Relaxed crystal structures

Yb2Pb (P63/mmc), relaxed in r2SCAN:
{"group": "P6_3/mmc", "cell": {"a": 5.387, "c": 6.945}, "sites": [["Yb", "2a", 0, 0, 0], ["Yb", "2c", "1/3", "2/3", 0.25], ["Pb", "2d", "1/3", "2/3", 0.75]]}

Yb2Tl (Pnma), relaxed in r2SCAN:
{"group": "Pnma", "cell": {"a": 7.1, "b": 5.173, "c": 9.602}, "sites": [["Yb", "4c", 0.028, 0.25, 0.7011], ["Yb", "4c", 0.1718, 0.25, 0.0696], ["Tl", "4c", 0.2283, 0.25, 0.393]]}

Yb2Ga (Pnma), relaxed in r2SCAN:
{"group": "Pnma", "cell": {"a": 6.871, "b": 4.927, "c": 9.184}, "sites": [["Yb", "4c", 0.026, 0.25, 0.6952], ["Yb", "4c", 0.1688, 0.25, 0.0716], ["Ga", "4c", 0.2309, 0.25, 0.3936]]}

Yb2Sn (P63/mmc), relaxed in r2SCAN:
{"group": "P6_3/mmc", "cell": {"a": 5.322, "c": 6.847}, "sites": [["Yb", "2a", 0, 0, 0], ["Yb", "2c", "1/3", "2/3", 0.25], ["Sn", "2d", "1/3", "2/3", 0.75]]}

Yb2Bi (P63/mmc), relaxed in r2SCAN:
{"group": "P6_3/mmc", "cell": {"a": 5.516, "c": 6.749}, "sites": [["Yb", "2a", 0, 0, 0], ["Yb", "2c", "1/3", "2/3", 0.25], ["Bi", "2d", "1/3", "2/3", 0.75]]}

Yb2Tl (P63/mmc), relaxed in r2SCAN:
{"group": "P6_3/mmc", "cell": {"a": 5.364, "c": 6.91}, "sites": [["Yb", "2a", 0, 0, 0], ["Yb", "2c", "1/3", "2/3", 0.25], ["Tl", "2d", "1/3", "2/3", 0.75]]}

Yb2Ge (Fm-3m), relaxed in r2SCAN:
{"group": "Fm-3m", "cell": {"a": 7.008}, "sites": [["Yb", "8c", 0.25, 0.25, 0.25], ["Ge", "4a", 0, 0, 0]]}

Yb2Hg (Pnma), relaxed in r2SCAN:
{"group": "Pnma", "cell": {"a": 7.123, "b": 5.032, "c": 9.434}, "sites": [["Yb", "4c", 0.0269, 0.25, 0.6896], ["Yb", "4c", 0.1603, 0.25, 0.069], ["Hg", "4c", 0.2336, 0.25, 0.3891]]}
